Computed properties of K6O2S (P-31m)

This crystal was modelled from K6O2Se (P-31m; itself a constructed crystal) by replacing Se by S.

The geometry is from HSE06 (our DFT code, 420 eV cutoff) under symmetry constraints. Single-point runs followed with the hybrid DD-r2SCANH+SOC (our DFT code). Values from r2SCAN (our DFT code) follow a separate relaxation.

Computing times, on virtual CPUs of a shared AMD EPYC server
Method | k-points | One run
HSE06 (our DFT code) | 4×4×4 | 52 s on 2 CPUs
r2SCAN (our DFT code) | 4×4×4 | 35 s on 1 CPU
MVS (VASP) | 4×4×4 | not given
mBJ (VASP) | 4×4×4 | not given
DD-r2SCANH+SOC (our DFT code) | 2×2×2 | 3.5 min on 2 CPUs
One run is the wall time to compute the 9-atom cell from scratch, at fixed geometry with those k-points, plus any analysis of its bands, orbitals and charges, which differs between methods. One run of DD-r2SCANH+SOC (our DFT code) leaves out the run for its permittivity.

The formation energy's elemental references include the S8 molecule. DD-r2SCANH is a dielectric-dependent global hybrid on r2SCAN, whose share of exact exchange is 1/ε∞. By the cell's electronic permittivity in r2SCAN, 1/ε∞ is 33.1%.

The crystal is trigonal (P-31m). Its primitive cell in JSON:
{"lattice_angstrom": [[6.9427, 0.0, 0.0], [-3.4713, 6.0125, 0.0], [0.0, 0.0, 6.6512]], "species": ["O", "O", "K", "K", "K", "K", "K", "K", "S"], "fractional": [[0.3333, 0.6667, 0.0], [0.6667, 0.3333, 0.0], [0.3698, 0.0, 0.2102], [0.6302, 0.0, 0.7898], [0.0, 0.3698, 0.2102], [0.0, 0.6302, 0.7898], [0.6302, 0.6302, 0.2102], [0.3698, 0.3698, 0.7898], [0.0, 0.0, 0.5]]}

K has 2 O at 2.61 and 1 S at 3.21 Å.

Method | Band gap (eV) | Formation energy (eV/atom) | Volume per atom (Å³) | Harmonic-mean electron mass (m_e)
HSE06 | 1.96 | −0.997 | 30.85 | n/a
r2SCAN | 1.17 | −1.142 | 30.65 | 0.413
DD-r2SCANH+SOC | 3.39 | n/a | n/a | n/a

In HSE06 the gap is direct. mBJ in the program VASP disagrees on the harmonic-mean electron mass, giving 0.611 m_e.

At 0 K, HSE06 finds no imaginary vibration at the zone centre.